Relaxed point defects in Cu2AlBSe4 (I-4)

Each is one defect in a periodic cell, named by the atoms that it adds and removes. Nearby atoms may have rearranged, and its site needn't be the most stable one. Unless it was free, the lattice is the bulk crystal's, which may come from another functional.

One Se vacancy (Al6B6Cu12Se23, charge +2), loosely relaxed in r2SCAN:
47
Lattice="2.712 -8.136 -5.2218 2.712 8.136 -5.2218 8.136 -2.712 5.2218" pbc="T T T"
Cu 5.361 -2.654 -7.925
Se 9.321 -1.199 -6.668
Se 6.92 1.26 -6.673
Se 6.949 -4.185 -6.627
Se 3.916 -1.206 -6.59
Se 3.891 4.209 -6.639
Al 5.387 -5.46 -5.25
Cu 2.723 -2.742 -5.211
Cu 8.238 -2.681 -5.183
Al 5.484 0.02 -5.249
Cu 2.804 2.669 -5.214
Se 6.583 3.926 -3.867
Se 6.65 -6.91 -3.82
Se 4.231 -3.931 -3.823
Se 9.696 -3.93 -3.763
Se 6.641 -1.517 -3.83
Se 12.042 -1.494 -3.772
Se 9.596 1.496 -3.834
Se 4.221 6.944 -3.841
Se 4.212 1.438 -3.73
B 5.044 3.04 -2.966
Cu 8.428 -0.329 -2.929
B 5.415 -8.086 -2.611
Cu 2.688 -5.381 -2.644
Cu 8.141 -5.42 -2.612
B 5.444 -2.728 -2.628
Cu 2.58 0.01 -2.579
B 10.839 2.688 -2.621
B 10.833 -2.685 -2.538
Se 9.482 3.859 -1.567
Se 4.221 -1.459 -1.508
Se 9.638 -6.904 -1.414
Se 6.628 -3.93 -1.431
Se 9.68 -1.499 -1.339
Se 1.105 1.426 -1.327
Al 2.717 -2.649 -0.093
Al 8.126 -8.138 -0.019
Cu 5.42 -5.417 -0.034
Al 8.145 -2.762 -0.001
Cu 10.618 5.236 0.018
Cu 5.152 -0.429 0.316
Al 8.981 3.242 0.646
Se 9.348 -4.262 1.405
Se 7.01 -1.199 1.39
Se 9.423 1.084 1.453
Cu 5.351 -2.589 2.467
B 8.126 -0.006 2.699

One Se vacancy (Al6B6Cu12Se23, charge -2), loosely relaxed in r2SCAN:
47
Lattice="2.712 -8.136 -5.2218 2.712 8.136 -5.2218 8.136 -2.712 5.2218" pbc="T T T"
Cu 5.346 -2.782 -7.818
Cu 5.374 2.754 -7.809
Se 6.94 -4.134 -6.569
Se 3.93 -1.212 -6.566
Se 9.301 -1.218 -6.622
Se 6.919 1.254 -6.609
Se 3.877 4.253 -6.595
Al 5.469 -5.437 -5.184
Al 5.413 0.048 -5.156
Al 10.83 -0.03 -5.219
Cu 2.686 -2.692 -5.148
Cu 8.212 -2.731 -5.089
Cu 2.697 2.767 -5.024
Se 6.613 4.101 -3.888
Se 6.674 -6.975 -3.834
Se 9.736 -3.984 -3.819
Se 4.236 -3.905 -3.77
Se 6.678 -1.472 -3.775
Se 12.027 -1.501 -3.766
Se 9.573 1.456 -3.786
Se 4.152 6.949 -3.793
Se 4.34 1.607 -3.698
Cu 8.186 -5.419 -2.679
B 5.411 -8.095 -2.612
B 10.793 -2.767 -2.582
B 5.464 -2.687 -2.579
Cu 2.778 0.066 -2.553
B 10.742 2.725 -2.563
B 5.591 2.919 -2.505
Cu 8.11 0.007 -2.386
Se 6.674 -3.926 -1.402
Se 4.378 -1.379 -1.37
Al 7.257 2.027 -1.432
Se 9.364 3.69 -1.373
Se 9.646 -6.928 -1.346
Se 9.707 -1.496 -1.322
Se 1.184 1.442 -1.31
Cu 6.496 -0.113 -0.588
Al 2.698 -2.555 -0.072
Cu 5.413 -5.369 0.03
Al 8.146 -2.678 0.048
Cu 10.645 5.314 -0.033
Se 9.229 1.25 1.449
Se 9.311 -4.199 1.5
Se 6.932 -1.204 1.495
Cu 5.463 -2.712 2.64
B 8.231 0.011 2.662

One Se vacancy (Al6B6Cu12Se23, charge +1, atomic moments summing to 0.5 μB), loosely relaxed in r2SCAN:
47
Lattice="2.712 -8.136 -5.2218 2.712 8.136 -5.2218 8.136 -2.712 5.2218" pbc="T T T"
Cu 5.316 -2.688 -7.957
Se 9.33 -1.204 -6.656
Se 6.928 1.237 -6.66
Se 3.903 -1.192 -6.613
Se 3.912 4.223 -6.639
Al 5.413 -5.434 -5.25
Cu 2.799 2.661 -5.264
Cu 2.717 -2.726 -5.219
Cu 8.168 -2.715 -5.234
Al 5.447 0.032 -5.225
Se 6.66 -6.903 -3.815
Se 4.221 -3.923 -3.824
Se 9.676 -3.906 -3.793
Se 6.634 -1.517 -3.839
Se 12.047 -1.484 -3.774
Se 4.202 1.481 -3.791
Se 9.608 1.504 -3.836
Se 6.603 3.906 -3.837
Se 4.225 6.938 -3.833
Cu 8.349 -0.256 -2.903
B 5.253 2.856 -2.744
B 5.423 -8.104 -2.611
Cu 2.709 -5.387 -2.635
Cu 8.16 -5.395 -2.622
B 5.433 -2.716 -2.625
B 10.804 -2.671 -2.553
Cu 2.626 0.041 -2.614
B 10.851 2.696 -2.614
Se 9.497 3.862 -1.563
Se 4.205 -1.464 -1.495
Se 9.642 -6.911 -1.415
Se 6.62 -3.927 -1.431
Se 9.632 -1.493 -1.364
Se 4.18 3.962 -1.441
Se 1.127 1.43 -1.324
Al 8.132 -8.139 -0.018
Cu 5.411 -5.414 -0.019
Al 8.129 -2.758 0.002
Al 2.739 -2.689 -0.038
Cu 10.617 5.235 0.025
Cu 5.215 -0.334 0.241
Al 8.978 3.241 0.666
Se 9.352 -4.244 1.409
Se 6.976 -1.215 1.409
Se 9.388 1.048 1.409
Cu 5.346 -2.622 2.479
B 8.133 -0.021 2.694

One Se vacancy (Al6B6Cu12Se23, charge -1, atomic moments summing to 0.7 μB), loosely relaxed in r2SCAN:
47
Lattice="2.712 -8.136 -5.2218 2.712 8.136 -5.2218 8.136 -2.712 5.2218" pbc="T T T"
Cu 5.368 -2.759 -7.804
Cu 5.374 2.757 -7.809
Se 6.956 -4.152 -6.564
Se 3.925 -1.21 -6.564
Se 9.304 -1.217 -6.627
Se 6.919 1.259 -6.619
Se 3.883 4.252 -6.588
Al 5.447 -5.444 -5.17
Al 5.423 0.05 -5.174
Al 10.834 -0.034 -5.221
Cu 2.683 -2.693 -5.148
Cu 8.195 -2.713 -5.089
Cu 2.704 2.744 -5.056
Se 6.623 4.062 -3.859
Se 6.672 -6.976 -3.837
Se 9.706 -3.992 -3.828
Se 4.233 -3.895 -3.77
Se 6.676 -1.452 -3.752
Se 12.031 -1.508 -3.766
Se 9.577 1.465 -3.786
Se 4.147 6.952 -3.793
Se 4.315 1.586 -3.695
Cu 8.167 -5.421 -2.671
B 5.412 -8.093 -2.613
B 10.799 -2.773 -2.606
B 5.457 -2.686 -2.572
B 10.752 2.726 -2.568
Cu 2.77 0.047 -2.527
B 5.537 2.881 -2.54
Cu 8.134 0.021 -2.403
Se 6.662 -3.931 -1.401
Se 4.374 -1.386 -1.353
Al 7.303 2.073 -1.389
Se 9.376 3.708 -1.386
Se 9.642 -6.919 -1.35
Se 9.697 -1.505 -1.325
Se 1.175 1.444 -1.318
Cu 6.468 -0.088 -0.609
Al 2.7 -2.568 -0.052
Cu 5.414 -5.377 0.031
Cu 10.653 5.313 -0.034
Al 8.143 -2.698 0.051
Se 9.316 -4.201 1.506
Se 6.943 -1.18 1.469
Se 9.292 1.237 1.468
Cu 5.473 -2.691 2.626
B 8.219 0.022 2.664

One Se vacancy (Al6B6Cu12Se23, charge -3, atomic moments summing to 0.4 μB), loosely relaxed in r2SCAN:
47
Lattice="2.712 -8.136 -5.2218 2.712 8.136 -5.2218 8.136 -2.712 5.2218" pbc="T T T"
Cu 5.342 -2.775 -7.83
Cu 5.377 2.768 -7.814
Se 6.934 -4.129 -6.621
Se 3.937 -1.198 -6.568
Se 9.29 -1.215 -6.602
Se 6.912 1.26 -6.607
Se 3.883 4.275 -6.611
Al 5.518 -5.435 -5.194
Al 5.424 0.035 -5.151
Al 10.833 -0.004 -5.216
Cu 8.215 -2.797 -5.092
Cu 2.692 -2.684 -5.146
Cu 2.704 2.768 -5.052
Se 6.619 4.104 -3.906
Se 6.684 -6.993 -3.826
Se 9.785 -3.987 -3.817
Se 4.254 -3.91 -3.781
Se 6.696 -1.487 -3.792
Se 12.044 -1.485 -3.775
Se 9.572 1.454 -3.791
Se 4.147 6.949 -3.799
Se 4.32 1.593 -3.729
Cu 8.208 -5.422 -2.721
B 5.398 -8.098 -2.602
B 5.474 -2.683 -2.592
B 10.801 -2.733 -2.572
Cu 2.769 0.045 -2.566
B 10.726 2.742 -2.575
B 5.592 2.895 -2.559
Cu 8.16 5.405 -2.538
Cu 8.054 0.058 -2.341
Se 6.686 -3.926 -1.422
Se 4.39 -1.371 -1.374
Se 9.355 3.669 -1.356
Se 9.66 -6.928 -1.346
Se 9.71 -1.463 -1.35
Se 1.213 1.437 -1.29
Al 7.065 1.996 -1.274
Cu 6.476 -0.134 -0.487
Al 2.711 -2.544 -0.081
Cu 10.63 5.295 -0.058
Cu 5.431 -5.365 0.019
Al 8.129 -2.622 0.01
Se 9.295 -4.182 1.466
Se 9.247 1.231 1.454
Se 6.955 -1.235 1.554
B 8.264 0.004 2.679

One Al vacancy (Al5B6Cu12Se24, charge -3), loosely relaxed in r2SCAN:
47
Lattice="2.712 -8.136 -5.2218 2.712 8.136 -5.2218 8.136 -2.712 5.2218" pbc="T T T"
Cu 5.424 0.004 -10.425
Cu 5.325 -2.613 -7.775
Cu 5.531 2.621 -7.78
Se 6.91 -4.148 -6.635
Se 9.345 -1.215 -6.648
Se 3.961 -1.068 -6.575
Se 6.888 1.057 -6.583
Se 3.913 4.173 -6.634
Cu 2.798 -2.658 -5.299
Cu 8.071 2.62 -5.292
Al 5.427 -5.382 -5.234
Al 10.84 -0.021 -5.223
Cu 8.056 -2.636 -5.135
Cu 2.747 2.643 -5.129
Se 6.666 -6.904 -3.851
Se 6.478 -1.455 -3.861
Se 4.35 1.475 -3.878
Se 4.204 -3.939 -3.794
Se 9.616 -3.903 -3.846
Se 12.051 -1.495 -3.799
Se 9.624 1.483 -3.809
Se 6.643 3.922 -3.819
Se 4.235 6.925 -3.823
Cu 8.049 -0.108 -2.681
Cu 2.797 0.093 -2.707
B 5.413 -8.046 -2.589
Cu 8.146 -5.404 -2.634
B 10.864 -2.779 -2.566
B 5.51 -2.701 -2.639
B 5.328 2.72 -2.645
B 10.862 2.693 -2.608
Cu 8.123 5.423 -2.616
Se 9.643 -6.913 -1.407
Se 6.635 -3.966 -1.378
Se 4.224 -1.513 -1.423
Se 9.629 -1.485 -1.423
Se 1.214 1.493 -1.424
Se 6.62 1.518 -1.434
Se 9.647 3.918 -1.406
Al 2.721 -2.717 -0.014
Al 8.167 -2.73 -0.019
Cu 5.444 -0.009 -0.027
Al 8.1 2.706 -0.001
Se 9.375 -4.225 1.415
Se 6.94 -1.224 1.408
Se 9.344 1.221 1.414
B 8.143 0.011 2.619

One Al vacancy (Al5B6Cu12Se24, charge -2, atomic moments summing to 0.8 μB), loosely relaxed in r2SCAN:
47
Lattice="2.712 -8.136 -5.2218 2.712 8.136 -5.2218 8.136 -2.712 5.2218" pbc="T T T"
Cu 5.421 0 -10.427
Cu 5.316 -2.605 -7.767
Cu 5.523 2.627 -7.791
Se 9.341 -1.211 -6.651
Se 6.906 -4.155 -6.644
Se 3.957 -1.05 -6.579
Se 6.885 1.068 -6.601
Se 3.916 4.168 -6.636
Cu 2.819 -2.655 -5.301
Cu 8.083 2.599 -5.303
Al 5.43 -5.392 -5.231
Cu 8.049 -2.619 -5.151
Al 5.428 5.411 -5.226
Cu 2.738 2.635 -5.136
Se 4.322 1.454 -3.854
Se 6.663 -6.914 -3.848
Se 4.211 -3.93 -3.794
Se 9.601 -3.905 -3.847
Se 12.048 -1.496 -3.808
Se 6.528 -1.44 -3.812
Se 9.635 1.495 -3.815
Se 6.646 3.903 -3.82
Se 4.226 6.922 -3.824
Cu 8.092 -0.073 -2.659
Cu 2.775 0.087 -2.673
B 5.408 -8.059 -2.603
Cu 8.145 -5.412 -2.632
B 10.86 -2.773 -2.589
B 5.484 -2.696 -2.626
B 5.343 2.711 -2.642
Cu 8.118 5.419 -2.619
Se 9.654 -6.908 -1.413
Se 6.628 -3.97 -1.391
Se 4.214 -1.515 -1.415
Se 9.634 -1.493 -1.423
Se 1.207 1.495 -1.417
Se 6.623 1.515 -1.43
Se 9.648 3.918 -1.415
Al 8.138 -8.151 -0.015
Al 8.153 -2.735 -0.011
Cu 5.439 -0.008 -0.027
Al 8.111 2.713 -0.006
Se 9.381 -4.228 1.411
Se 6.931 -1.218 1.406
Se 9.352 1.225 1.419
B 8.158 -5.437 2.612
B 8.143 0.008 2.615

One B vacancy (Al6B5Cu12Se24, charge -3), loosely relaxed in r2SCAN:
47
Lattice="2.712 -8.136 -5.2218 2.712 8.136 -5.2218 8.136 -2.712 5.2218" pbc="T T T"
B 8.122 0.014 -7.823
Cu 5.378 2.692 -7.754
Cu 5.495 -2.732 -7.736
Se 3.9 -1.27 -6.696
Se 6.895 -4.218 -6.567
Se 9.328 -1.224 -6.627
Se 6.921 1.196 -6.599
Se 3.901 4.238 -6.595
Al 5.424 -5.296 -5.212
Cu 8.064 -2.725 -5.198
Al 5.296 0.009 -5.214
Cu 2.719 8.116 -5.216
Se 9.673 -3.946 -3.882
Se 4.203 1.473 -3.867
Se 6.66 3.981 -3.86
Se 6.605 -6.912 -3.817
Se 6.606 -1.463 -3.813
Se 12.052 -1.507 -3.816
Se 9.635 1.506 -3.821
Se 4.231 6.917 -3.814
Se 4.143 -3.91 -3.73
Cu 2.703 0.032 -2.766
Cu 8.151 -5.419 -2.684
B 10.834 -2.759 -2.632
B 5.412 -2.653 -2.609
B 10.84 2.718 -2.588
Cu 8.126 0.022 -2.545
Se 6.648 -3.904 -1.464
Se 9.624 -1.529 -1.477
Se 9.645 -6.927 -1.426
Se 4.226 -1.404 -1.449
Se 1.224 1.493 -1.374
Se 6.691 1.468 -1.375
Se 9.629 3.92 -1.403
Al 8.119 -8.133 -0.012
Cu 5.425 -5.355 -0.013
Cu 10.842 -5.428 0.009
Al 2.837 -2.7 0.005
Al 8.131 -2.701 -0.02
Cu 10.837 -0.09 -0.024
Cu 5.495 0.021 0.034
Al 8.161 2.553 -0.021
Se 9.322 -4.215 1.401
Se 6.963 -1.224 1.448
Se 9.43 1.184 1.471
Cu 5.404 -2.708 2.514
B 8.193 -0.015 2.63

One B vacancy (Al6B5Cu12Se24, charge -2, atomic moments summing to 0.8 μB), loosely relaxed in r2SCAN:
47
Lattice="2.712 -8.136 -5.2218 2.712 8.136 -5.2218 8.136 -2.712 5.2218" pbc="T T T"
Cu 5.489 -2.736 -7.766
B 8.121 0.015 -7.824
Cu 5.383 2.697 -7.758
Se 3.897 -1.27 -6.699
Se 9.341 -1.216 -6.638
Se 6.923 1.201 -6.601
Se 3.902 4.227 -6.592
Se 6.894 -4.191 -6.546
Al 5.417 -5.315 -5.202
Cu 8.07 -2.69 -5.198
Al 5.299 0.014 -5.234
Cu 2.72 8.116 -5.223
Se 9.655 -3.929 -3.875
Se 4.206 1.466 -3.851
Se 6.613 -6.922 -3.817
Se 6.602 -1.459 -3.816
Se 12.063 -1.509 -3.814
Se 9.632 1.505 -3.827
Se 6.667 3.972 -3.838
Se 4.222 6.922 -3.815
Se 4.145 -3.908 -3.738
Cu 2.713 0.024 -2.751
Cu 8.149 -5.421 -2.678
B 10.841 -2.751 -2.643
B 5.408 -2.659 -2.614
Cu 8.12 0.02 -2.57
B 10.84 2.71 -2.594
Se 6.645 -3.905 -1.469
Se 9.63 -1.522 -1.472
Se 9.645 -6.92 -1.428
Se 4.211 -1.427 -1.445
Se 1.225 1.494 -1.385
Se 9.632 3.922 -1.415
Se 6.684 1.436 -1.344
Al 8.131 -8.136 -0.013
Cu 10.84 -5.424 0.011
Cu 5.424 -5.342 -0.006
Al 2.827 -2.715 0.019
Al 8.132 -2.715 -0.025
Cu 10.843 -0.094 -0.007
Cu 5.481 -0.016 0.044
Al 8.158 2.604 -0.015
Se 9.325 -4.22 1.409
Se 6.968 -1.223 1.44
Se 9.423 1.186 1.454
Cu 5.422 -2.707 2.509
B 8.187 -0.004 2.629

One interstitial Se atom (Al6B6Cu12Se25, charge -2), loosely relaxed in r2SCAN:
49
Lattice="2.712 -8.136 -5.2218 2.712 8.136 -5.2218 8.136 -2.712 5.2218" pbc="T T T"
B 7.995 -0.12 -7.869
Cu 5.43 -2.834 -7.803
Se 9.21 -1.303 -6.751
Se 3.891 -1.323 -6.649
Se 3.926 4.245 -6.573
Se 6.969 1.108 -6.524
Cu 7.958 -2.772 -5.294
Al 5.454 -5.596 -5.212
Cu 2.695 -2.787 -5.174
Al 5.397 -0.108 -5.222
Cu 2.721 2.691 -5.184
Al 10.885 -0.576 -5.065
Se 10.177 -2.913 -4.374
Se 4.226 1.449 -3.854
Se 6.701 3.832 -3.889
Se 4.321 -3.929 -3.799
Se 6.669 -1.534 -3.785
Se 9.795 1.345 -3.831
Se 4.136 6.782 -3.814
Se 6.529 -7.05 -3.68
Se 9.278 -5.585 -3.584
Se 12.554 -1.346 -3.507
Cu 8.232 -0.049 -2.663
B 5.492 2.628 -2.675
B 5.452 -2.703 -2.581
B 11.146 -2.54 -2.597
Cu 2.716 0.027 -2.557
Cu 2.969 -5.202 -2.343
Cu 7.614 -5.878 -1.803
Se 6.715 1.43 -1.566
Se 4.194 -1.498 -1.455
Se 9.679 3.964 -1.532
Se 9.737 -1.485 -1.408
Se 1.285 1.459 -1.377
Se 4.241 3.781 -1.433
Se 6.639 -3.803 -1.283
Se 9.567 -7.179 -1.082
Cu 5.316 0.086 -0.107
Al 8.125 2.849 -0.06
Cu 5.633 -5.571 -0.017
Al 2.769 -2.729 0.011
Cu 0.072 -0.006 -0.009
Al 8.2 -2.577 0.066
Se 6.86 -1.058 1.335
Se 9.37 1.255 1.33
Se 9.381 -4.198 1.401
B 7.473 0.829 2.149
Cu 5.398 -2.645 2.493
B 8.19 -5.437 2.581

One interstitial Se atom (Al6B6Cu12Se25, charge -1, atomic moments summing to 0.8 μB), loosely relaxed in r2SCAN:
49
Lattice="2.712 -8.136 -5.2218 2.712 8.136 -5.2218 8.136 -2.712 5.2218" pbc="T T T"
B 8.008 -0.133 -7.858
Cu 5.448 -2.837 -7.794
Se 9.218 -1.324 -6.724
Se 3.91 -1.322 -6.632
Se 6.956 1.118 -6.559
Se 3.925 4.238 -6.594
Al 5.453 -5.586 -5.222
Cu 2.7 -2.788 -5.173
Cu 7.984 -2.795 -5.245
Al 5.399 -0.092 -5.204
Cu 2.71 2.717 -5.185
Al 10.857 -0.533 -5.077
Se 10.212 -3.023 -4.35
Se 6.709 3.835 -3.887
Se 4.327 -3.923 -3.805
Se 6.678 -1.524 -3.777
Se 9.782 1.364 -3.846
Se 4.216 1.468 -3.844
Se 4.148 6.777 -3.81
Se 6.522 -7.067 -3.702
Se 9.235 -5.586 -3.529
Se 12.509 -1.358 -3.524
Cu 8.238 -0.033 -2.667
B 5.491 2.639 -2.673
B 5.45 -2.693 -2.583
B 11.14 -2.564 -2.564
Cu 2.71 0.033 -2.552
Cu 2.961 -5.221 -2.372
Cu 7.58 -5.907 -1.821
Se 6.704 1.432 -1.555
Se 4.192 -1.496 -1.459
Se 9.691 3.965 -1.543
Se 9.736 -1.479 -1.412
Se 1.277 1.468 -1.377
Se 4.256 3.793 -1.421
Se 6.642 -3.795 -1.293
Se 9.582 -7.173 -1.082
Cu 5.618 -5.556 -0.054
Cu 5.323 0.07 -0.109
Al 8.13 2.832 -0.109
Al 2.771 -2.736 0.001
Cu 0.083 -0.011 -0.003
Al 8.206 -2.568 0.068
Se 6.861 -1.046 1.343
Se 9.355 1.29 1.339
Se 9.386 -4.192 1.392
B 7.483 0.822 2.16
Cu 5.415 -2.645 2.497
B 8.196 -5.428 2.567

One interstitial Al atom (Al7B6Cu12Se24, charge +3), loosely relaxed in r2SCAN:
49
Lattice="2.712 -8.136 -5.2218 2.712 8.136 -5.2218 8.136 -2.712 5.2218" pbc="T T T"
Cu 5.447 -0.009 -10.388
Cu 5.366 -2.707 -7.876
B 8.082 -0.058 -7.727
Se 3.926 4.223 -6.666
Se 9.295 -1.27 -6.592
Se 3.926 -1.216 -6.644
Se 6.926 1.234 -6.645
Al 5.391 -5.35 -5.262
Al 5.417 0.028 -5.232
Al 10.759 -0.048 -5.166
Cu 8.114 2.699 -5.223
Al 5.416 5.423 -5.218
Cu 8.042 -2.797 -5.136
Se 9.762 -3.935 -3.903
Se 6.605 -6.927 -3.824
Se 4.186 -3.887 -3.809
Se 6.613 -1.468 -3.789
Se 12.073 -1.507 -3.805
Se 4.188 1.529 -3.832
Se 9.634 1.551 -3.824
Se 6.626 3.902 -3.815
Se 4.223 6.927 -3.789
Al 9.181 -6.602 -3.68
Cu 7.664 -4.776 -3.233
Cu 2.739 -0.018 -2.688
Cu 8.159 0.016 -2.66
Cu 2.718 -5.406 -2.632
B 5.375 -2.64 -2.594
B 5.377 2.739 -2.636
Cu 8.055 5.386 -2.594
B 10.912 -2.663 -2.546
Se 4.183 3.96 -1.459
Se 9.741 4.006 -1.496
Se 9.713 -7.048 -1.38
Se 6.53 -3.868 -1.4
Se 9.651 -1.474 -1.443
Se 4.188 -1.442 -1.41
Se 1.287 1.388 -1.398
Se 6.64 1.505 -1.423
Al 8.308 2.737 -0.189
Al 8.175 -2.741 -0.071
Cu 10.87 -5.426 -0.048
Cu 5.492 -0.064 0.01
Cu 10.851 0.049 -0.028
Se 9.386 -4.22 1.344
Se 9.297 1.173 1.414
Se 6.926 -1.305 1.465
B 8.194 -5.401 2.562
B 8.209 -0.17 2.698

One interstitial Al atom (Al7B6Cu12Se24, charge +2, atomic moments summing to 0.6 μB), loosely relaxed in r2SCAN:
49
Lattice="2.712 -8.136 -5.2218 2.712 8.136 -5.2218 8.136 -2.712 5.2218" pbc="T T T"
Cu 5.413 -0.035 -10.416
Cu 5.398 -2.708 -7.837
B 8.075 -0.052 -7.742
Se 3.922 4.229 -6.664
Se 9.304 -1.266 -6.606
Se 3.918 -1.203 -6.644
Se 6.921 1.23 -6.638
Al 5.4 -5.355 -5.272
Cu 2.741 2.727 -5.266
Cu 8.075 -2.805 -5.151
Al 10.789 -0.052 -5.183
Al 5.422 0.007 -5.233
Cu 8.116 2.699 -5.224
Se 9.777 -3.866 -3.854
Se 4.201 1.512 -3.854
Se 9.65 1.543 -3.851
Se 6.565 -6.933 -3.812
Se 4.189 -3.884 -3.818
Se 6.619 -1.495 -3.807
Se 12.102 -1.478 -3.801
Se 6.63 3.922 -3.841
Se 4.203 6.925 -3.789
Al 9.081 -6.599 -3.601
Cu 7.643 -4.694 -3.245
Cu 2.733 -0.006 -2.69
Cu 8.171 0.005 -2.72
B 5.419 2.707 -2.672
Cu 2.727 -5.386 -2.628
B 5.366 -2.64 -2.595
B 10.91 -2.629 -2.566
Cu 8.087 5.376 -2.59
Se 6.647 1.469 -1.535
Se 4.225 3.926 -1.456
Se 9.747 -7.052 -1.351
Se 6.522 -3.848 -1.384
Se 4.176 -1.435 -1.42
Se 9.646 -1.45 -1.449
Se 1.284 1.38 -1.39
Se 9.659 3.924 -1.428
Al 8.175 -2.713 -0.063
Al 8.196 2.623 -0.07
Cu 10.855 -5.386 -0.022
Al 2.695 -2.699 -0.006
Cu 5.486 -0.031 -0.027
Se 9.354 -4.206 1.372
Se 9.408 1.143 1.446
Se 6.937 -1.286 1.459
B 8.156 -5.402 2.588
B 8.256 -0.143 2.666

One interstitial B atom (Al6B7Cu12Se24, charge +3), loosely relaxed in r2SCAN:
49
Lattice="2.712 -8.136 -5.2218 2.712 8.136 -5.2218 8.136 -2.712 5.2218" pbc="T T T"
Cu 5.741 -2.363 -7.561
Se 9.344 -1.161 -6.682
Se 6.934 1.256 -6.676
Se 3.918 -1.251 -6.639
Se 3.9 4.247 -6.623
Cu 8.107 -2.618 -5.28
Al 5.508 -0.029 -5.274
Al 5.373 -5.401 -5.221
Cu 2.725 -2.755 -5.23
Cu 13.525 -2.7 -5.191
Al 10.819 0.009 -5.189
Cu 8.166 2.644 -5.207
Cu 2.868 2.723 -5.207
Se 6.527 3.876 -3.914
Se 4.274 7.022 -3.87
Se 6.661 -6.847 -3.816
Se 4.229 -3.878 -3.802
Se 9.604 -3.843 -3.801
Se 12.082 -1.468 -3.794
Se 4.152 1.39 -3.793
Se 6.717 -1.443 -3.734
Se 9.562 1.442 -3.714
B 4.937 3.029 -3.071
B 5.449 -8.055 -2.642
Cu 2.71 -5.36 -2.609
Cu 8.15 -5.374 -2.616
B 5.467 -2.681 -2.621
B 10.911 -2.706 -2.647
Cu 2.63 -0.062 -2.572
B 10.816 2.685 -2.615
Cu 7.892 5.281 -2.51
Cu 8.224 -0.064 -2.134
Se 4.179 3.94 -1.467
Se 9.662 4.029 -1.492
Se 9.612 -6.91 -1.408
Se 6.599 -3.955 -1.41
Se 4.279 -1.44 -1.435
Se 1.192 1.472 -1.394
Se 9.768 -1.583 -1.309
Se 6.729 1.501 -1.252
Al 2.724 -2.619 -0.079
Al 8.2 -2.89 -0.046
B 7.662 0.214 -0.018
Al 8.205 2.96 0.018
Cu 5.405 -0.006 0.092
Se 9.111 1.005 1.206
Se 9.365 -4.309 1.426
Se 6.958 -1.286 1.371
B 8.075 -0.064 2.756

One interstitial B atom (Al6B7Cu12Se24, charge +2, atomic moments summing to 0.7 μB), loosely relaxed in r2SCAN:
49
Lattice="2.712 -8.136 -5.2218 2.712 8.136 -5.2218 8.136 -2.712 5.2218" pbc="T T T"
Cu 5.797 -2.427 -7.554
Se 3.971 -1.279 -6.674
Se 6.944 1.296 -6.666
Se 3.942 4.298 -6.677
Se 9.294 -1.144 -6.579
Al 5.49 -0.003 -5.28
Cu 2.857 2.753 -5.314
Al 5.357 -5.401 -5.198
Cu 8.106 -2.705 -5.235
Cu 2.692 -2.64 -5.181
Al 10.841 0.042 -5.177
Se 4.14 1.447 -3.854
Se 6.669 -6.855 -3.804
Se 9.658 -3.891 -3.804
Se 4.208 -3.846 -3.81
Se 6.688 -1.454 -3.77
Se 12.129 -1.48 -3.847
Se 6.581 3.885 -3.844
Se 4.304 7.008 -3.837
Se 9.594 1.493 -3.734
B 5.169 2.831 -2.853
B 10.988 -2.739 -2.687
B 5.459 -8.05 -2.605
Cu 2.714 -5.364 -2.635
Cu 8.126 -5.348 -2.589
B 5.437 -2.659 -2.605
Cu 2.645 -0.048 -2.622
Cu 7.883 5.264 -2.365
Cu 8.197 -0.098 -2.286
Se 9.624 -6.858 -1.371
Se 6.615 -3.863 -1.399
Se 9.853 -1.581 -1.426
Se 4.267 -1.405 -1.41
Se 1.191 1.506 -1.417
Se 6.651 1.515 -1.354
Se 4.2 3.89 -1.426
Se 9.674 3.967 -1.385
B 7.628 -0.125 -0.252
Al 8.061 -2.496 -0.068
Cu 5.476 -5.425 0.008
Al 2.748 -2.641 -0.05
Cu 0.053 0.01 0.01
Al 8.153 2.828 0.003
Cu 5.579 0.002 0.15
Se 8.97 0.814 1.084
Se 9.261 -4.135 1.343
Se 6.694 -1.388 1.695
B 8.123 -5.367 2.577
B 7.968 -0.088 2.747

Se in place of one Cu atom (Al6B6Cu11Se25, charge +1), loosely relaxed in r2SCAN:
48
Lattice="2.712 -8.136 -5.2218 2.712 8.136 -5.2218 8.136 -2.712 5.2218" pbc="T T T"
Cu 5.428 -2.729 -7.829
B 8.209 -0.089 -7.79
Se 7.004 1.107 -6.704
Se 3.917 -1.255 -6.612
Se 9.403 -1.288 -6.617
Se 3.681 4.358 -6.554
Al 5.491 -0.011 -5.26
Al 5.507 -5.48 -5.223
Cu 8.153 -2.745 -5.206
Cu 2.684 2.659 -5.17
Cu 2.767 8.105 -5.175
Se 4.403 -3.764 -3.927
Se 11.919 -1.692 -3.865
Se 6.675 -6.984 -3.79
Se 9.586 -3.988 -3.765
Se 6.727 -1.463 -3.796
Se 4.255 1.494 -3.842
Se 9.615 1.543 -3.831
Se 6.68 3.875 -3.85
Se 4.258 6.865 -3.8
Se 2.222 -5.028 -2.929
Cu 8.114 -5.496 -2.565
B 5.537 -2.663 -2.597
Cu 2.73 0.041 -2.627
Cu 8.188 0.041 -2.61
B 5.451 2.707 -2.622
B 10.794 -2.814 -2.541
Se 4.245 -1.49 -1.458
Se 9.68 -6.929 -1.385
Se 6.649 -3.93 -1.404
Se 9.649 -1.511 -1.411
Se 1.219 1.485 -1.381
Se 6.635 1.476 -1.423
Se 4.253 3.913 -1.429
Se 9.575 4.004 -1.392
Cu 5.395 -5.49 -0.091
Al 8.138 -8.107 0.006
Cu 10.804 -5.388 0.038
Al 2.814 -2.7 0.012
Al 8.13 -2.695 0.008
Cu 5.436 -0.023 -0.005
Al 8.108 2.686 0.018
Se 9.33 -4.177 1.443
Se 6.936 -1.202 1.422
Se 9.353 1.198 1.436
B 8.014 -5.302 2.581
Cu 5.404 -2.7 2.552
B 8.146 -0.011 2.641
